Relaxed structures from a DFT study of B on In's site in free-standing monolayer InSe

They can include metastable forms and reference structures, such as a clean host or a free molecule. Learned potentials proposed many of the starting structures, and made any amorphous part.

A slab (BIn71Se72, charge +2), relaxed in r2SCAN+rVV10:
144
Lattice="24.0428 0 0 -12.0214 20.8217 0 0 0 21" pbc="T T F"
Se 4.058 2.343 7.761
Se 19.985 2.343 7.762
Se 0 2.493 7.767
Se -2.014 5.813 7.842
Se 2.015 5.813 7.841
Se 12.022 16.137 7.762
Se -7.994 16.171 7.842
Se 7.996 16.171 7.842
Se -9.863 19.576 7.769
Se 9.864 19.576 7.769
Se -5.98 19.661 7.842
Se 5.981 19.661 7.842
Se 8.036 2.312 7.874
Se 12.022 2.309 7.885
Se 16.008 2.312 7.874
Se 6.02 5.804 7.873
Se 10.021 5.786 7.885
Se 14.023 5.786 7.886
Se 18.024 5.804 7.874
Se -4.008 9.264 7.888
Se 0.001 9.265 7.87
Se 4.01 9.264 7.888
Se 8.01 9.257 7.885
Se 12.022 9.251 7.886
Se 16.034 9.257 7.885
Se -6.003 12.719 7.888
Se -2.001 12.726 7.885
Se 2.002 12.726 7.885
Se 6.004 12.719 7.888
Se 10.006 12.708 7.874
Se 14.038 12.708 7.874
Se -3.998 16.19 7.871
Se 0.001 16.193 7.885
Se 3.999 16.19 7.871
Se -1.994 19.662 7.888
Se 1.996 19.662 7.888
In 0 0.001 8.124
In 4.102 0.077 9.075
In 19.941 0.077 9.076
In 2.117 3.514 9.075
In 6.052 3.495 9.125
In 17.992 3.495 9.126
In 21.927 3.514 9.074
In 0.001 6.959 9.129
In 12.022 13.834 9.126
In 10.038 17.231 9.076
In 14.006 17.232 9.076
In -5.994 17.343 9.129
In 5.996 17.343 9.13
In 8.039 0.003 9.156
In 12.022 0.004 9.174
In 16.005 0.003 9.156
In 10.035 3.479 9.164
In 14.01 3.479 9.164
In 12.022 6.941 9.168
In -4.021 6.961 9.156
In 4.022 6.961 9.155
In 8.03 6.951 9.164
In 16.014 6.951 9.164
In -2 10.419 9.162
In 2.002 10.419 9.162
In 6.014 10.41 9.174
In 10.017 10.394 9.164
In 14.027 10.394 9.164
In 18.03 10.41 9.174
In -8.004 13.859 9.156
In -3.999 13.88 9.163
In 0.001 13.882 9.167
In 4 13.88 9.163
In 8.005 13.859 9.156
In -1.998 17.346 9.163
In 1.999 17.346 9.163
In 7.994 0.003 11.946
In 16.05 0.003 11.947
In 4.016 0.118 11.852
In 20.028 0.118 11.852
In 2.11 3.419 11.851
In 21.934 3.419 11.85
In 6.053 3.495 11.92
In 17.992 3.495 11.921
In -3.998 6.922 11.946
In 0.001 6.925 11.909
In 3.999 6.922 11.946
In -1.998 10.408 11.949
In 1.999 10.408 11.949
In 12.022 13.834 11.921
In -8.026 13.898 11.946
In -4.007 13.887 11.95
In 4.008 13.887 11.95
In 8.027 13.898 11.947
In -2.008 17.349 11.95
In 2.009 17.349 11.95
In 10.117 17.286 11.852
In 13.928 17.287 11.852
In -6.024 17.36 11.909
In 6.025 17.36 11.91
In 12.022 0.001 11.963
In 10.032 3.475 11.951
In 14.012 3.475 11.951
In 12.022 6.941 11.956
In 8.025 6.951 11.951
In 16.019 6.951 11.951
In -6.011 10.411 11.963
In 6.012 10.411 11.963
In 10.015 10.398 11.952
In 14.029 10.398 11.951
In 0.001 13.882 11.954
B 0.001 0 12.606
Se 0.001 1.958 12.841
Se -10.325 19.843 12.843
Se 10.327 19.843 12.843
Se 4.035 2.33 13.23
Se 8.01 2.314 13.216
Se 12.022 2.312 13.239
Se 16.034 2.314 13.216
Se 20.009 2.33 13.231
Se -1.966 5.681 13.173
Se 1.967 5.68 13.173
Se 6.009 5.78 13.216
Se 10.016 5.783 13.231
Se 14.028 5.783 13.231
Se 18.035 5.781 13.216
Se -3.995 9.231 13.222
Se 0.001 9.214 13.214
Se 3.996 9.231 13.222
Se 8.013 9.255 13.239
Se 12.022 9.257 13.232
Se 16.031 9.255 13.239
Se -6.024 12.747 13.223
Se -2.007 12.722 13.227
Se 2.009 12.722 13.227
Se 6.026 12.746 13.223
Se 10.021 12.728 13.217
Se 14.023 12.728 13.216
Se -4.041 16.215 13.214
Se 0.001 16.2 13.228
Se 4.043 16.215 13.215
Se 12.022 16.163 13.232
Se -8.084 16.279 13.174
Se 8.086 16.279 13.174
Se -6.118 19.685 13.174
Se -2.029 19.667 13.223
Se 2.03 19.667 13.223
Se 6.12 19.685 13.174

A slab (BIn71Se72), relaxed in r2SCAN+rVV10:
144
Lattice="24.0428 0 0 -12.0214 20.8217 0 0 0 21" pbc="T T F"
Se 4.028 2.326 7.783
Se 20.017 2.326 7.781
Se -2 5.786 7.83
Se 2.002 5.788 7.827
Se -8.011 16.197 7.83
Se 8.011 16.196 7.826
Se 12.022 16.172 7.782
Se -6.009 19.663 7.828
Se 6.012 19.662 7.829
Se 8.021 2.312 7.875
Se 12.024 2.312 7.881
Se 16.026 2.311 7.877
Se 6.012 5.79 7.876
Se 10.019 5.784 7.884
Se 14.027 5.784 7.884
Se 18.034 5.789 7.877
Se -4.007 9.252 7.885
Se 0.001 9.257 7.869
Se 4.009 9.253 7.885
Se 8.014 9.256 7.88
Se 12.023 9.255 7.884
Se 16.032 9.255 7.881
Se -6.012 12.725 7.885
Se -2.002 12.725 7.877
Se 2.004 12.725 7.877
Se 6.014 12.725 7.885
Se 10.015 12.724 7.877
Se 14.031 12.722 7.875
Se -4.004 16.194 7.867
Se 0.001 16.195 7.877
Se 4.007 16.195 7.869
Se -2.004 19.668 7.885
Se 2.006 19.668 7.885
Se 0.001 2.185 8.007
Se -10.129 19.731 7.998
Se 10.132 19.73 8.01
In 4.009 0.022 9.076
In 20.031 0.025 9.078
In 2.028 3.465 9.076
In 5.998 3.462 9.125
In 18.05 3.462 9.127
In 22.016 3.462 9.078
In -3.99 6.929 9.144
In 0.002 6.929 9.119
In 3.992 6.929 9.143
In -8.017 13.902 9.143
In 8.018 13.903 9.143
In 12.024 13.899 9.126
In 10.035 17.334 9.077
In 14.006 17.34 9.076
In -6.02 17.359 9.118
In 6.023 17.358 9.12
In -4.026 20.815 9.142
In 4.027 20.814 9.144
In 12.023 0.001 9.161
In 10.02 3.469 9.155
In 14.027 3.469 9.156
In 8.014 6.943 9.155
In 12.023 6.941 9.159
In 16.032 6.942 9.156
In -6.01 10.412 9.161
In -2 10.411 9.151
In 2.001 10.411 9.151
In 6.012 10.412 9.161
In 10.017 10.413 9.155
In 14.029 10.413 9.155
In -4.005 13.885 9.15
In 0.001 13.882 9.153
In 4.007 13.885 9.151
In -2.005 17.349 9.15
In 2.006 17.35 9.151
In 0.004 0.001 9.583
In 3.939 0.059 11.847
In 20.105 0.062 11.848
In 2.022 3.384 11.847
In 22.023 3.38 11.849
In 10.103 17.38 11.847
In 13.939 17.385 11.847
B 0.005 0 11.906
In 12.023 -0.001 11.946
In 5.996 3.462 11.914
In 10.016 3.465 11.94
In 14.029 3.465 11.94
In 18.051 3.461 11.917
In -3.972 6.897 11.933
In 0.002 6.903 11.904
In 3.975 6.897 11.932
In 8.009 6.942 11.94
In 12.023 6.941 11.944
In 16.036 6.942 11.94
In -6.008 10.413 11.947
In -1.998 10.404 11.935
In 2 10.403 11.935
In 6.011 10.413 11.946
In 10.015 10.417 11.939
In 14.03 10.417 11.94
In -8.035 13.932 11.932
In -4.011 13.891 11.935
In 0.001 13.882 11.94
In 4.013 13.89 11.935
In 8.037 13.934 11.933
In 12.024 13.902 11.916
In -6.042 17.372 11.903
In -2.013 17.352 11.935
In 2.014 17.353 11.935
In 6.045 17.371 11.905
In -4.06 20.816 11.931
In 4.063 20.815 11.933
Se 0.002 1.903 12.841
Se -10.371 19.872 12.847
Se 10.376 19.871 12.839
Se 4 2.309 13.212
Se 7.998 2.311 13.199
Se 12.022 2.314 13.219
Se 16.047 2.311 13.198
Se 20.046 2.31 13.218
Se -1.962 5.681 13.176
Se 1.965 5.682 13.178
Se 6 5.772 13.198
Se 10.014 5.782 13.213
Se 14.031 5.782 13.214
Se 18.045 5.772 13.199
Se -3.996 9.227 13.201
Se 0.001 9.217 13.195
Se 3.999 9.226 13.2
Se 8.015 9.255 13.219
Se 12.023 9.261 13.213
Se 16.03 9.255 13.219
Se -6.029 12.748 13.2
Se -2.008 12.723 13.209
Se 2.01 12.722 13.21
Se 6.032 12.748 13.2
Se 10.025 12.742 13.198
Se 14.021 12.742 13.2
Se -4.04 16.215 13.195
Se 0.001 16.202 13.209
Se 4.041 16.215 13.195
Se 12.023 16.206 13.214
Se -8.083 16.282 13.173
Se 8.084 16.282 13.179
Se -6.119 19.683 13.175
Se -2.032 19.671 13.2
Se 2.034 19.671 13.201
Se 6.121 19.682 13.177

A slab (BIn71Se72, charge +1, net moment 1 μB), relaxed in r2SCAN+rVV10:
144
Lattice="24.0428 0 0 -12.0214 20.8217 0 0 0 21" pbc="T T F"
Se 4.044 2.335 7.774
Se 20.002 2.334 7.775
Se -2.003 5.806 7.818
Se 2.006 5.806 7.817
Se -7.995 16.185 7.819
Se 7.998 16.185 7.821
Se 12.022 16.155 7.776
Se -5.99 19.656 7.818
Se 5.994 19.656 7.821
Se 8.027 2.312 7.874
Se 12.023 2.312 7.88
Se 16.019 2.312 7.876
Se 6.016 5.796 7.874
Se 10.02 5.785 7.883
Se 14.026 5.785 7.883
Se 18.03 5.795 7.875
Se -4.007 9.258 7.882
Se 0.002 9.262 7.866
Se 4.011 9.258 7.882
Se 8.014 9.256 7.88
Se 12.023 9.254 7.883
Se 16.032 9.256 7.88
Se -6.008 12.723 7.882
Se -2 12.726 7.873
Se 2.004 12.727 7.874
Se 6.011 12.723 7.883
Se 10.012 12.717 7.876
Se 14.034 12.717 7.875
Se -3.999 16.192 7.866
Se 0.002 16.194 7.874
Se 4.003 16.193 7.867
Se -1.998 19.666 7.882
Se 2.002 19.666 7.883
Se 0.001 2.208 8.088
Se -10.109 19.719 8.087
Se 10.111 19.719 8.087
In 4.071 0.042 9.066
In 19.976 0.043 9.07
In 2.072 3.505 9.067
In 6.021 3.477 9.126
In 18.024 3.476 9.127
In 21.973 3.504 9.068
In -4.001 6.943 9.143
In 0.001 6.944 9.117
In 4.004 6.943 9.142
In -8.009 13.886 9.143
In 8.012 13.886 9.145
In 12.023 13.871 9.128
In 10.025 17.279 9.069
In 14.021 17.278 9.068
In -6.007 17.351 9.117
In 6.01 17.351 9.12
In -4.007 20.818 9.142
In 4.01 20.818 9.145
In 12.023 0.004 9.162
In 10.027 3.474 9.157
In 14.019 3.474 9.158
In 8.021 6.947 9.157
In 12.023 6.942 9.161
In 16.024 6.947 9.158
In -6.011 10.411 9.162
In -2 10.417 9.15
In 2.003 10.417 9.151
In 6.015 10.411 9.162
In 10.018 10.405 9.158
In 14.028 10.405 9.158
In -4 13.882 9.15
In 0.002 13.882 9.153
In 4.004 13.882 9.152
In -1.999 17.348 9.151
In 2.002 17.348 9.152
In 0.001 0.001 9.566
In 4.017 0.095 11.837
In 20.032 0.094 11.84
In 2.09 3.431 11.837
In 21.956 3.43 11.838
In 10.097 17.302 11.839
In 13.948 17.3 11.838
In 12.023 0.001 11.949
In 6.024 3.478 11.917
In 10.024 3.47 11.943
In 14.022 3.47 11.943
In 18.022 3.478 11.919
In -3.983 6.913 11.934
In 0.001 6.916 11.901
In 3.986 6.913 11.933
In 8.017 6.947 11.943
In 12.023 6.942 11.948
In 16.029 6.947 11.943
In -6.009 10.412 11.949
In -1.998 10.408 11.935
In 2.001 10.408 11.935
In 6.013 10.412 11.949
In 10.016 10.408 11.943
In 14.03 10.408 11.943
In -8.026 13.916 11.934
In -4.007 13.888 11.935
In 0.002 13.882 11.939
In 4.01 13.888 11.936
In 8.029 13.916 11.936
In 12.023 13.868 11.919
In -6.032 17.365 11.902
In -2.007 17.351 11.935
In 2.011 17.351 11.936
In 6.035 17.365 11.904
In -4.041 20.818 11.933
In 4.044 20.818 11.935
B 0.001 0.001 11.991
Se 0.002 1.933 12.729
Se -10.346 19.857 12.729
Se 10.351 19.857 12.734
Se 4.017 2.319 13.224
Se 8.006 2.31 13.203
Se 12.023 2.313 13.225
Se 16.04 2.31 13.205
Se 20.029 2.32 13.226
Se -1.963 5.694 13.183
Se 1.967 5.695 13.183
Se 6.003 5.779 13.203
Se 10.015 5.782 13.22
Se 14.031 5.783 13.22
Se 18.043 5.779 13.204
Se -3.995 9.232 13.205
Se 0.001 9.218 13.196
Se 3.998 9.231 13.205
Se 8.014 9.256 13.225
Se 12.023 9.26 13.22
Se 16.032 9.256 13.225
Se -6.024 12.747 13.205
Se -2.006 12.723 13.212
Se 2.009 12.723 13.213
Se 6.027 12.746 13.206
Se 10.021 12.736 13.205
Se 14.026 12.736 13.204
Se -4.038 16.214 13.196
Se 0.001 16.2 13.213
Se 4.04 16.214 13.198
Se 12.023 16.186 13.225
Se -8.072 16.274 13.183
Se 8.076 16.274 13.184
Se -6.107 19.678 13.183
Se -2.028 19.669 13.205
Se 2.031 19.668 13.207
Se 6.11 19.678 13.184

A slab (BIn71Se72, charge -1, net moment 1 μB), relaxed in r2SCAN+rVV10:
144
Lattice="24.0428 0 0 -12.0214 20.8217 0 0 0 21" pbc="T T F"
Se 12.021 16.153 7.734
Se 3.963 2.359 7.834
Se 20.08 2.359 7.836
Se 10.013 5.771 7.845
Se 14.035 5.771 7.847
Se 3.997 9.245 7.849
Se 8.007 9.237 7.831
Se 12.024 9.235 7.828
Se 16.038 9.237 7.832
Se -6.005 12.714 7.83
Se -1.999 12.725 7.842
Se 2.002 12.725 7.842
Se 6.008 12.715 7.83
Se 10.011 12.701 7.814
Se 14.035 12.703 7.817
Se -8.007 16.175 7.77
Se -4.009 16.198 7.83
Se 0.002 16.203 7.837
Se 4.011 16.198 7.829
Se 8.01 16.175 7.771
Se -6.019 19.666 7.809
Se 6.021 19.664 7.806
Se 7.997 2.313 7.854
Se 12.023 2.309 7.852
Se 16.049 2.313 7.856
Se -1.977 5.751 7.896
Se 1.979 5.753 7.894
Se 5.995 5.779 7.857
Se 18.051 5.78 7.858
Se -3.993 9.244 7.851
Se 0.001 9.241 7.873
Se -10.085 19.678 7.862
Se -2.009 19.675 7.851
Se 2.014 19.676 7.854
Se 10.087 19.682 7.864
Se 0.002 2.167 8.123
In 3.971 0.015 9.041
In 20.071 0.013 9.04
In 10.039 17.335 9.038
In 14.005 17.333 9.036
In 5.973 3.457 9.127
In 10.008 3.458 9.123
In 14.038 3.457 9.124
In 18.071 3.459 9.13
In -3.979 6.927 9.139
In 3.983 6.928 9.137
In 8.003 6.928 9.118
In 12.024 6.926 9.112
In 16.044 6.929 9.12
In -6.004 10.402 9.109
In -2 10.413 9.129
In 2.003 10.412 9.128
In 6.007 10.403 9.108
In 10.015 10.396 9.097
In 14.031 10.397 9.098
In -8.014 13.891 9.087
In -4.01 13.885 9.105
In 0.002 13.888 9.114
In 4.012 13.884 9.105
In 8.019 13.89 9.087
In 12.022 13.882 9.065
In -6.043 17.349 9.08
In 6.043 17.348 9.081
In -2.009 17.354 9.11
In 2.013 17.353 9.11
In -4.037 20.814 9.118
In 0.002 20.818 9.13
In 4.043 20.814 9.119
In 0.001 6.93 9.182
In -1.998 3.461 9.263
In 2 3.463 9.262
In 12.024 20.657 9.469
B 12.024 19.946 11.592
In 3.873 0.067 11.811
In 20.169 0.067 11.81
In 10.077 17.335 11.805
In 13.973 17.327 11.805
In 5.96 3.456 11.914
In 10.005 3.453 11.907
In 14.04 3.452 11.908
In 18.084 3.459 11.917
In 8.003 6.927 11.901
In 12.023 6.924 11.896
In 16.043 6.929 11.903
In -3.983 6.951 11.923
In 3.988 6.953 11.921
In -6.014 10.421 11.892
In -2.005 10.433 11.914
In 2.009 10.432 11.913
In 6.017 10.422 11.891
In 10.016 10.396 11.879
In 14.029 10.398 11.88
In -8.026 13.909 11.876
In -4.019 13.902 11.89
In 0.002 13.903 11.899
In 4.022 13.901 11.89
In 8.032 13.909 11.876
In 12.021 13.871 11.851
In -6.067 17.36 11.867
In -2.017 17.362 11.893
In 2.021 17.362 11.893
In 6.07 17.358 11.867
In -4.083 20.816 11.906
In 0.001 20.817 11.915
In 4.089 20.816 11.907
In -1.901 3.456 12.047
In 1.906 3.46 12.046
In 0.002 6.951 11.971
Se -10.383 19.758 12.799
Se 10.386 19.765 12.798
Se 10.023 12.712 13.137
Se 14.022 12.716 13.136
Se -4.04 16.224 13.148
Se 4.043 16.223 13.15
Se 12.022 16.159 13.145
Se -6.151 19.679 13.12
Se 6.156 19.677 13.123
Se 3.995 2.294 13.217
Se 7.993 2.308 13.175
Se 12.022 2.311 13.182
Se 16.052 2.308 13.177
Se 20.05 2.293 13.217
Se -2.016 5.843 13.247
Se 2.021 5.845 13.247
Se 6.004 5.782 13.179
Se 10.016 5.774 13.172
Se 14.03 5.774 13.173
Se 18.042 5.784 13.182
Se 8.016 9.249 13.165
Se 12.023 9.244 13.158
Se -4.017 9.285 13.182
Se 0.002 9.304 13.199
Se 4.021 9.285 13.181
Se 16.029 9.251 13.167
Se -6.026 12.742 13.155
Se 6.03 12.743 13.154
Se -2.011 12.761 13.173
Se 2.014 12.759 13.173
Se -8.046 16.208 13.163
Se 0.002 16.221 13.167
Se 8.052 16.208 13.16
Se -2.039 19.675 13.165
Se 2.043 19.676 13.163
Se 0.004 2.294 13.266

A slab (BIn71Se72, charge -1, net moment 1 μB), relaxed in r2SCAN+rVV10:
144
Lattice="24.0428 0 0 -12.0214 20.8217 0 0 0 21" pbc="T T F"
Se 4.028 2.33 7.784
Se 20.015 2.331 7.779
Se -1.999 5.789 7.829
Se 2.002 5.789 7.83
Se -8.01 16.202 7.826
Se 8.013 16.201 7.826
Se 12.024 16.176 7.778
Se -6.011 19.666 7.83
Se 6.01 19.666 7.825
Se 8.019 2.315 7.876
Se 12.021 2.316 7.881
Se 16.024 2.316 7.874
Se 6.011 5.793 7.876
Se 10.017 5.787 7.885
Se 14.026 5.787 7.883
Se 18.033 5.793 7.874
Se -4.007 9.255 7.885
Se 0.001 9.26 7.867
Se 4.009 9.254 7.886
Se 8.013 9.258 7.881
Se 12.021 9.258 7.882
Se 16.031 9.259 7.878
Se -6.013 12.729 7.884
Se -2.003 12.729 7.874
Se 2.003 12.728 7.875
Se 6.013 12.728 7.883
Se 10.014 12.725 7.872
Se 14.029 12.726 7.873
Se -4.004 16.198 7.866
Se 0.001 16.199 7.874
Se 4.006 16.198 7.865
Se -2.006 19.672 7.886
Se 2.005 19.672 7.885
Se 0.001 2.186 8.009
Se -10.133 19.735 8.006
Se 10.132 19.736 8.006
In 4.01 0.028 9.08
In 20.031 0.029 9.076
In 2.027 3.466 9.082
In 5.997 3.466 9.126
In 18.047 3.466 9.124
In 22.016 3.465 9.078
In -3.99 6.931 9.144
In 0.001 6.933 9.119
In 3.992 6.93 9.146
In -2 10.415 9.149
In -8.018 13.907 9.141
In -4.005 13.889 9.149
In 4.006 13.888 9.149
In 8.019 13.906 9.141
In 12.021 13.903 9.122
In 10.04 17.34 9.076
In 14.007 17.34 9.077
In -6.02 17.361 9.117
In -2.004 17.353 9.15
In 2.007 17.353 9.149
In 6.022 17.362 9.116
In -4.028 20.819 9.146
In 4.028 20.819 9.143
In 12.021 0.005 9.162
In 10.018 3.471 9.157
In 14.025 3.471 9.155
In 8.012 6.946 9.157
In 12.022 6.944 9.159
In 16.031 6.946 9.154
In -6.011 10.414 9.16
In 2.001 10.414 9.15
In 6.012 10.415 9.161
In 10.016 10.417 9.153
In 14.028 10.416 9.153
In 0 13.886 9.151
In 0 0.004 9.589
In 20.103 0.059 11.849
B -0.001 0.005 11.915
In 3.937 0.056 11.853
In 2.016 3.387 11.855
In 22.027 3.388 11.852
In 5.996 3.466 11.918
In 10.015 3.469 11.944
In 14.029 3.469 11.942
In 18.049 3.465 11.916
In -3.971 6.902 11.936
In 0.001 6.907 11.907
In 3.973 6.902 11.938
In 8.009 6.945 11.944
In 12.022 6.945 11.947
In 16.035 6.946 11.941
In -6.008 10.417 11.948
In -1.999 10.407 11.936
In 2 10.406 11.937
In 6.009 10.417 11.95
In 10.016 10.421 11.94
In 14.029 10.42 11.939
In -8.034 13.938 11.934
In -4.012 13.894 11.936
In 0 13.886 11.94
In 4.013 13.894 11.936
In 8.034 13.936 11.933
In 12.021 13.904 11.914
In -6.043 17.373 11.905
In -2.012 17.356 11.937
In 2.015 17.356 11.936
In 6.045 17.375 11.904
In 10.101 17.388 11.85
In 13.946 17.388 11.851
In -4.063 20.817 11.939
In 4.062 20.817 11.935
In 12.022 0.001 11.951
Se -0.001 1.906 12.848
Se -10.376 19.874 12.848
Se 10.373 19.875 12.845
Se 3.999 2.312 13.213
Se 7.998 2.314 13.203
Se 12.023 2.317 13.222
Se 16.046 2.314 13.2
Se 20.045 2.313 13.212
Se -1.962 5.686 13.181
Se 1.963 5.687 13.182
Se 6 5.775 13.203
Se 10.014 5.785 13.217
Se 14.032 5.785 13.216
Se 18.045 5.776 13.199
Se -3.996 9.231 13.202
Se 0 9.221 13.196
Se 3.997 9.231 13.204
Se 8.015 9.26 13.22
Se 12.022 9.265 13.216
Se 16.029 9.259 13.22
Se -2.008 12.726 13.21
Se 2.009 12.726 13.21
Se 10.023 12.746 13.199
Se 14.02 12.745 13.198
Se -6.03 12.752 13.202
Se 6.03 12.753 13.203
Se -4.039 16.218 13.196
Se 0.002 16.205 13.21
Se 4.042 16.218 13.196
Se 12.023 16.209 13.211
Se -8.08 16.284 13.181
Se 8.083 16.285 13.179
Se -6.12 19.682 13.182
Se -2.032 19.673 13.204
Se 2.034 19.674 13.203
Se 6.12 19.684 13.18

A slab (BIn71Se72, charge -2), relaxed in r2SCAN+rVV10:
144
Lattice="24.0428 0 0 -12.0214 20.8217 0 0 0 21" pbc="T T F"
Se 7.91 16.119 7.672
Se 5.991 12.693 7.848
Se 10.008 12.693 7.838
Se 12.033 16.142 7.76
Se 6.014 19.675 7.85
Se 3.933 2.322 7.927
Se 7.967 2.295 7.926
Se 11.998 2.302 7.901
Se 16.031 2.311 7.892
Se 20.069 2.347 7.907
Se 5.973 5.753 7.927
Se 9.993 5.755 7.893
Se 14.02 5.763 7.885
Se 18.045 5.775 7.901
Se -3.994 9.233 7.904
Se -0.004 9.23 7.931
Se 3.987 9.227 7.901
Se 7.993 9.219 7.868
Se 12.015 9.221 7.859
Se 16.038 9.228 7.869
Se -6.005 12.705 7.891
Se -2.006 12.72 7.898
Se 1.991 12.716 7.881
Se 14.039 12.69 7.868
Se -8.025 16.166 7.855
Se -4.025 16.195 7.903
Se -0.014 16.199 7.887
Se 3.986 16.198 7.854
Se -6.07 19.657 7.916
Se -2.042 19.669 7.919
Se 1.989 19.673 7.893
Se 10.067 19.669 7.912
Se -1.981 5.738 7.957
Se 1.966 5.737 7.958
Se -10.149 19.644 8.035
Se -0.019 2.128 8.245
In 9.913 17.25 9.024
In 12.007 6.918 9.15
In 6 10.402 9.148
In 10.004 10.396 9.121
In 14.023 10.384 9.134
In 4.013 13.886 9.129
In 8.003 13.901 9.1
In 12.01 13.89 9.098
In 6.046 17.337 9.1
In 8.057 20.81 9.124
In 5.94 3.433 9.207
In 9.984 3.445 9.178
In 14.022 3.449 9.163
In 18.057 3.449 9.176
In -3.986 6.913 9.192
In -0.008 6.919 9.244
In 3.964 6.917 9.2
In 7.985 6.92 9.167
In 16.034 6.92 9.157
In -2.004 10.406 9.183
In 2 10.41 9.177
In 18.034 10.389 9.158
In -4.015 13.878 9.168
In 0.001 13.884 9.162
In 16.021 13.88 9.152
In -6.066 17.33 9.167
In -2.018 17.345 9.173
In 2.007 17.349 9.153
In 13.961 17.283 9.168
In -8.111 20.811 9.173
In -4.071 20.798 9.198
In -0.016 20.809 9.178
In 4.032 20.806 9.155
In 1.971 3.447 9.343
In 22.029 3.447 9.34
In 11.927 20.605 9.666
In 10.63 17.62 11.671
B 11.852 19.652 11.732
In 3.78 0.032 11.944
In 20.18 0.064 11.903
In 14.023 3.447 11.946
In 7.988 6.928 11.95
In 12.007 6.919 11.933
In 16.032 6.927 11.94
In 10.008 10.403 11.903
In 14.029 10.379 11.915
In 18.033 10.4 11.941
In 6.04 10.466 11.93
In -8.011 13.875 11.943
In 0.023 13.904 11.947
In 4.057 13.924 11.913
In 12.029 13.864 11.887
In 8.094 14.039 11.891
In 2.065 17.361 11.934
In 6.202 17.365 11.891
In 4.079 20.812 11.941
In 5.93 3.435 11.994
In 9.984 3.443 11.962
In 18.061 3.471 11.961
In -3.986 6.939 11.977
In -0.001 6.952 12.035
In 3.987 6.971 11.984
In -1.999 10.431 11.967
In 2.022 10.445 11.961
In -4.007 13.893 11.953
In 14.038 17.234 11.95
In -6.046 17.339 11.955
In -1.992 17.353 11.955
In -4.114 20.798 11.985
In -0.011 20.808 11.964
In -1.922 3.442 12.125
In 1.899 3.483 12.126
Se -10.453 19.653 12.894
Se 10.016 12.709 13.149
Se 8.277 16.346 13.062
Se 10.281 19.967 13.101
Se 7.98 2.299 13.244
Se 12.008 2.306 13.228
Se 16.027 2.308 13.214
Se 5.995 5.779 13.236
Se 10.003 5.77 13.217
Se 14.016 5.771 13.208
Se 18.023 5.797 13.23
Se 12.011 9.238 13.188
Se 16.026 9.239 13.212
Se -4.009 9.276 13.232
Se 0.014 9.314 13.249
Se 4.044 9.316 13.224
Se 8.016 9.252 13.203
Se -6.003 12.71 13.214
Se 14.028 12.678 13.177
Se -1.989 12.757 13.226
Se 2.046 12.775 13.209
Se 6.087 12.799 13.157
Se -4.002 16.21 13.221
Se 0.04 16.22 13.215
Se 4.113 16.244 13.155
Se -6.173 19.661 13.205
Se -2.046 19.667 13.224
Se 2.032 19.675 13.206
Se 6.119 19.683 13.158
Se 0.006 2.3 13.328
Se 3.97 2.29 13.314
Se 20 2.332 13.279
Se -2.019 5.848 13.311
Se 2.025 5.877 13.324
Se -7.961 16.138 13.287
Se 12.09 16.057 13.281
